Relaxed surfaces of Ti2Ni5Pd (P3m1)

Miller indices refer to the conventional cell with roughly a = 5.1 Å, c = 25.2 Å. A slab's termination, or an adsorbate's site, needn't be the most stable one. Unless it was free, the lattice is the bulk crystal's, which may come from another functional.

A (0001) slab (30 Ni, 6 Pd and 12 Ti atoms), relaxed in RPBE with the first 32 atoms held:
48
Lattice="5.2592 0 0 -2.6296 4.5546 0 0 0 37.8342" pbc="T T F"
Ti 0 3.036 11.634
Ni 1.36 0.785 11.651
Ni 3.9 0.785 11.651
Ni 2.63 2.985 11.651
Ti 0 0 13.729
Ni -1.314 2.278 13.724
Ni 1.314 2.278 13.724
Ni 0 4.554 13.724
Ti 2.63 1.518 15.796
Ni 0 1.569 15.8
Ni -1.27 3.77 15.8
Ni 1.27 3.77 15.8
Ti 0 0 17.877
Ni 2.63 0.001 17.875
Ni 1.315 2.277 17.875
Ni 3.944 2.277 17.875
Ti 0 3.036 19.949
Ni 1.359 0.785 19.95
Ni 3.9 0.785 19.95
Ni 2.63 2.986 19.95
Ti 0 0 22.029
Ni -1.314 2.278 22.025
Ni 1.314 2.278 22.025
Ni 0 4.554 22.025
Ti 2.63 1.518 24.097
Ni 0 1.569 24.102
Ni -1.27 3.77 24.102
Ni 1.27 3.77 24.102
Ti 0 0 26.178
Ni 2.63 0.002 26.179
Ni 1.316 2.277 26.179
Ni 3.943 2.277 26.179
Pd 0 1.515 7.336
Pd -1.318 3.797 7.336
Pd 1.318 3.797 7.336
Ti 2.63 1.518 7.56
Ti 0 0 9.549
Ni 2.63 0.008 9.585
Ni 1.322 2.273 9.585
Ni 3.937 2.273 9.585
Ni 1.346 0.777 28.223
Ni 3.913 0.777 28.223
Ni 2.63 3 28.223
Ti 0 3.036 28.379
Ti 0 0 30.136
Pd -1.311 2.279 30.556
Pd 1.311 2.279 30.556
Pd 0 4.55 30.556

A (0001) slab with C added as an adsorbate (1 C, 30 Ni, 6 Pd and 12 Ti atoms), relaxed in RPBE with the first 40 atoms held:
49
Lattice="5.2592 0 0 -2.6296 4.5546 0 0 0 37.8342" pbc="T T F"
Pd -1.311 2.279 6.029
Pd 1.311 2.279 6.029
Pd 0 4.55 6.029
Ti 0 0 6.448
Ti 0 3.036 8.205
Ni 1.346 0.777 8.361
Ni 3.913 0.777 8.361
Ni 2.63 3 8.361
Ti 0 0 10.406
Ni 2.63 0.002 10.405
Ni 1.316 2.277 10.405
Ni 3.943 2.277 10.405
Ti 2.63 1.518 12.487
Ni 0 1.569 12.482
Ni -1.27 3.77 12.482
Ni 1.27 3.77 12.482
Ti 0 0 14.555
Ni -1.314 2.278 14.559
Ni 1.314 2.278 14.559
Ni 0 4.554 14.559
Ni 1.359 0.785 16.634
Ni 3.9 0.785 16.634
Ti 0 3.036 16.635
Ni 2.63 2.986 16.634
Ti 0 0 18.708
Ni 2.63 0.001 18.71
Ni 1.315 2.277 18.71
Ni 3.944 2.277 18.71
Ti 2.63 1.518 20.788
Ni 0 1.569 20.784
Ni -1.27 3.77 20.784
Ni 1.27 3.77 20.784
Ti 0 0 22.855
Ni -1.314 2.278 22.86
Ni 1.314 2.278 22.86
Ni 0 4.554 22.86
Ni 1.36 0.785 24.933
Ni 3.9 0.785 24.933
Ni 2.63 2.985 24.933
Ti 0 3.036 24.95
Ti 2.612 4.544 26.939
Ni 2.613 0.016 27.004
Ni 1.32 2.255 27.004
Ni 3.932 2.27 27.014
Pd 1.372 3.829 29.145
Pd 0.053 1.567 29.264
Pd -1.246 3.817 29.264
Ti 2.758 1.592 29.355
C 1.327 0.766 30.514

A (0001) slab with C added as an adsorbate (1 C, 30 Ni, 6 Pd and 12 Ti atoms), relaxed in RPBE with the first 40 atoms held:
49
Lattice="5.2592 0 0 -2.6296 4.5546 0 0 0 37.8342" pbc="T T F"
Pd -1.311 2.279 6.029
Pd 1.311 2.279 6.029
Pd 0 4.55 6.029
Ti 0 0 6.448
Ti 0 3.036 8.205
Ni 1.346 0.777 8.361
Ni 3.913 0.777 8.361
Ni 2.63 3 8.361
Ti 0 0 10.406
Ni 2.63 0.002 10.405
Ni 1.316 2.277 10.405
Ni 3.943 2.277 10.405
Ti 2.63 1.518 12.487
Ni 0 1.569 12.482
Ni -1.27 3.77 12.482
Ni 1.27 3.77 12.482
Ti 0 0 14.555
Ni -1.314 2.278 14.559
Ni 1.314 2.278 14.559
Ni 0 4.554 14.559
Ni 1.359 0.785 16.634
Ni 3.9 0.785 16.634
Ti 0 3.036 16.635
Ni 2.63 2.986 16.634
Ti 0 0 18.708
Ni 2.63 0.001 18.71
Ni 1.315 2.277 18.71
Ni 3.944 2.277 18.71
Ti 2.63 1.518 20.788
Ni 0 1.569 20.784
Ni -1.27 3.77 20.784
Ni 1.27 3.77 20.784
Ti 0 0 22.855
Ni -1.314 2.278 22.86
Ni 1.314 2.278 22.86
Ni 0 4.554 22.86
Ni 1.36 0.785 24.933
Ni 3.9 0.785 24.933
Ni 2.63 2.985 24.933
Ti 0 3.036 24.95
Ni 2.607 0.015 27.002
Ni 1.317 2.25 27.002
Ni 3.942 2.276 27.013
Ti 2.621 4.55 26.964
Pd 1.367 3.826 29.149
Ti 2.6 1.501 29.236
Pd 0.064 1.547 29.29
Pd -1.258 3.836 29.29
C -1.311 2.28 30.482

A (0001) slab with C added as an adsorbate (1 C, 30 Ni, 6 Pd and 12 Ti atoms), relaxed in RPBE with the first 40 atoms held:
49
Lattice="5.2592 0 0 -2.6296 4.5546 0 0 0 37.8342" pbc="T T F"
Pd -1.311 2.279 6.029
Pd 1.311 2.279 6.029
Pd 0 4.55 6.029
Ti 0 0 6.448
Ti 0 3.036 8.205
Ni 1.346 0.777 8.361
Ni 3.913 0.777 8.361
Ni 2.63 3 8.361
Ti 0 0 10.406
Ni 2.63 0.002 10.405
Ni 1.316 2.277 10.405
Ni 3.943 2.277 10.405
Ti 2.63 1.518 12.487
Ni 0 1.569 12.482
Ni -1.27 3.77 12.482
Ni 1.27 3.77 12.482
Ti 0 0 14.555
Ni -1.314 2.278 14.559
Ni 1.314 2.278 14.559
Ni 0 4.554 14.559
Ni 1.359 0.785 16.634
Ni 3.9 0.785 16.634
Ti 0 3.036 16.635
Ni 2.63 2.986 16.634
Ti 0 0 18.708
Ni 2.63 0.001 18.71
Ni 1.315 2.277 18.71
Ni 3.944 2.277 18.71
Ti 2.63 1.518 20.788
Ni 0 1.569 20.784
Ni -1.27 3.77 20.784
Ni 1.27 3.77 20.784
Ti 0 0 22.855
Ni -1.314 2.278 22.86
Ni 1.314 2.278 22.86
Ni 0 4.554 22.86
Ni 1.36 0.785 24.933
Ni 3.9 0.785 24.933
Ni 2.63 2.985 24.933
Ti 0 3.036 24.95
Ti 0 0 26.994
Ni 2.63 0.004 27.021
Ni 1.319 2.275 27.021
Ni 3.941 2.275 27.021
Ti 2.631 1.517 29.001
Pd 0.001 1.53 29.394
Pd -1.302 3.788 29.392
Pd 1.305 3.788 29.394
C -2.627 4.553 30.664

A (0001) slab with O added as an adsorbate (30 Ni, 1 O, 6 Pd and 12 Ti atoms), relaxed in RPBE with the first 40 atoms held:
49
Lattice="5.2592 0 0 -2.6296 4.5546 0 0 0 37.8342" pbc="T T F"
Pd -1.311 2.279 6.029
Pd 1.311 2.279 6.029
Pd 0 4.55 6.029
Ti 0 0 6.448
Ti 0 3.036 8.205
Ni 1.346 0.777 8.361
Ni 3.913 0.777 8.361
Ni 2.63 3 8.361
Ti 0 0 10.406
Ni 2.63 0.002 10.405
Ni 1.316 2.277 10.405
Ni 3.943 2.277 10.405
Ti 2.63 1.518 12.487
Ni 0 1.569 12.482
Ni -1.27 3.77 12.482
Ni 1.27 3.77 12.482
Ti 0 0 14.555
Ni -1.314 2.278 14.559
Ni 1.314 2.278 14.559
Ni 0 4.554 14.559
Ni 1.359 0.785 16.634
Ni 3.9 0.785 16.634
Ti 0 3.036 16.635
Ni 2.63 2.986 16.634
Ti 0 0 18.708
Ni 2.63 0.001 18.71
Ni 1.315 2.277 18.71
Ni 3.944 2.277 18.71
Ti 2.63 1.518 20.788
Ni 0 1.569 20.784
Ni -1.27 3.77 20.784
Ni 1.27 3.77 20.784
Ti 0 0 22.855
Ni -1.314 2.278 22.86
Ni 1.314 2.278 22.86
Ni 0 4.554 22.86
Ni 1.36 0.785 24.933
Ni 3.9 0.785 24.933
Ni 2.63 2.985 24.933
Ti 0 3.036 24.95
Ti 0 0 26.934
Ni 2.629 0.013 26.985
Ni 1.326 2.271 26.985
Ni 3.934 2.271 26.986
Pd 0 1.519 29.145
Pd -1.315 3.795 29.145
Pd 1.315 3.795 29.144
Ti 2.629 1.518 29.723
O 2.621 1.513 31.353

A (0001) slab (30 Ni, 6 Pd and 12 Ti atoms), relaxed in RPBE with the first 40 atoms held:
48
Lattice="5.2592 0 0 -2.6296 4.5546 0 0 0 37.8342" pbc="T T F"
Pd -1.311 2.279 6.029
Pd 1.311 2.279 6.029
Pd 0 4.55 6.029
Ti 0 0 6.448
Ti 0 3.036 8.205
Ni 1.346 0.777 8.361
Ni 3.913 0.777 8.361
Ni 2.63 3 8.361
Ti 0 0 10.406
Ni 2.63 0.002 10.405
Ni 1.316 2.277 10.405
Ni 3.943 2.277 10.405
Ti 2.63 1.518 12.487
Ni 0 1.569 12.482
Ni -1.27 3.77 12.482
Ni 1.27 3.77 12.482
Ti 0 0 14.555
Ni -1.314 2.278 14.559
Ni 1.314 2.278 14.559
Ni 0 4.554 14.559
Ni 1.359 0.785 16.634
Ni 3.9 0.785 16.634
Ti 0 3.036 16.635
Ni 2.63 2.986 16.634
Ti 0 0 18.708
Ni 2.63 0.001 18.71
Ni 1.315 2.277 18.71
Ni 3.944 2.277 18.71
Ti 2.63 1.518 20.788
Ni 0 1.569 20.784
Ni -1.27 3.77 20.784
Ni 1.27 3.77 20.784
Ti 0 0 22.855
Ni -1.314 2.278 22.86
Ni 1.314 2.278 22.86
Ni 0 4.554 22.86
Ni 1.36 0.785 24.933
Ni 3.9 0.785 24.933
Ni 2.63 2.985 24.933
Ti 0 3.036 24.95
Ti 0 0 27.046
Ni 2.63 0.007 27
Ni 1.321 2.274 27
Ni 3.938 2.274 27
Ti 2.63 1.518 29.026
Pd 0 1.515 29.255
Pd -1.317 3.797 29.255
Pd 1.317 3.797 29.255
